Relaxed crystal structures

Nd5TeSe4 (C2/m), relaxed in r2SCAN+rVV10:
{"group": "C2/m", "cell": {"a": 14.127, "b": 4.251, "c": 10.46, "beta": 119.61}, "sites": [["Nd", "2a", 0, 0, 0], ["Nd", "4i", 0.2076, 0, 0.8132], ["Nd", "4i", 0.3896, 0, 0.6077], ["Te", "2c", 0, 0, 0.5], ["Se", "4i", 0.2041, 0, 0.2949], ["Se", "4i", 0.4048, 0, 0.1053]]}

NdIrIn2 (Cmcm), relaxed in r2SCAN+rVV10:
{"group": "Cmcm", "cell": {"a": 4.396, "b": 10.355, "c": 7.887}, "sites": [["Nd", "4c", 0, 0.0698, 0.25], ["Ir", "4c", 0, 0.7828, 0.25], ["In", "8f", 0, 0.3547, 0.0516]]}

NdMnSi2 (Cmcm), relaxed in r2SCAN+rVV10:
{"group": "Cmcm", "cell": {"a": 4.136, "b": 17.488, "c": 4.053}, "sites": [["Nd", "4c", 0, 0.1004, 0.25], ["Mn", "4c", 0, 0.7505, 0.25], ["Si", "4c", 0, 0.3271, 0.25], ["Si", "4c", 0, 0.4652, 0.25]]}

NdBi3 (I4/mmm), relaxed in r2SCAN+rVV10:
{"group": "I4/mmm", "cell": {"a": 4.672, "c": 11.137}, "sites": [["Nd", "2a", 0, 0, 0], ["Bi", "2b", 0, 0, 0.5], ["Bi", "4d", 0, 0.5, 0.25]]}

NdRhIn2 (Cmcm), relaxed in r2SCAN+rVV10:
{"group": "Cmcm", "cell": {"a": 4.439, "b": 10.236, "c": 7.827}, "sites": [["Nd", "4c", 0, 0.0673, 0.25], ["Rh", "4c", 0, 0.7874, 0.25], ["In", "8f", 0, 0.3539, 0.0509]]}

NdNiSnH (Pnma), relaxed in r2SCAN+rVV10:
{"group": "Pnma", "cell": {"a": 7.195, "b": 4.348, "c": 8.424}, "sites": [["Nd", "4c", 0.0129, 0.25, 0.1892], ["Ni", "4c", 0.2812, 0.25, 0.9005], ["Sn", "4c", 0.1569, 0.25, 0.5687], ["H", "4c", 0.0636, 0.25, 0.9204]]}

Nd2RhGe3 (Pmm2), relaxed in r2SCAN+rVV10:
{"group": "Pmm2", "cell": {"a": 4.15, "b": 4.31, "c": 7.275}, "sites": [["Nd", "1a", 0, 0, 0], ["Nd", "1b", 0, 0.5, 0.4877], ["Rh", "1c", 0.5, 0, 0.3184], ["Ge", "1c", 0.5, 0, 0.6496], ["Ge", "1d", 0.5, 0.5, 0.1661], ["Ge", "1d", 0.5, 0.5, 0.8262]]}

Nd3Ir (Pnma), relaxed in r2SCAN+rVV10:
{"group": "Pnma", "cell": {"a": 7.321, "b": 9.793, "c": 6.525}, "sites": [["Nd", "4c", 0.0362, 0.25, 0.1403], ["Nd", "8d", 0.1721, 0.0648, 0.6738], ["Ir", "4c", 0.3803, 0.25, 0.9407]]}

Nd2RhSi3 (P6/mmm), relaxed in r2SCAN+rVV10:
{"group": "P6/mmm", "cell": {"a": 8.205, "c": 4.213}, "sites": [["Nd", "1a", 0, 0, 0], ["Nd", "3f", 0.5, 0, 0], ["Rh", "2d", "1/3", "2/3", 0.5], ["Si", "6m", 0.1671, 0.3342, 0.5]]}

CeNdS2 (R-3m), relaxed in r2SCAN+rVV10:
{"group": "R-3m", "cell": {"a": 4.069, "c": 19.913}, "sites": [["Ce", "3a", 0, 0, 0], ["Nd", "3b", 0, 0, 0.5], ["S", "6c", 0, 0, 0.2497]]}

NdYTe2 (R3m), relaxed in r2SCAN+rVV10:
{"group": "R3m", "cell": {"a": 4.286, "c": 22.959}, "sites": [["Nd", "3a", 0, 0, 0], ["Y", "3a", 0, 0, 0.1746], ["Te", "3a", 0, 0, 0.5827], ["Te", "3a", 0, 0, 0.7581]]}
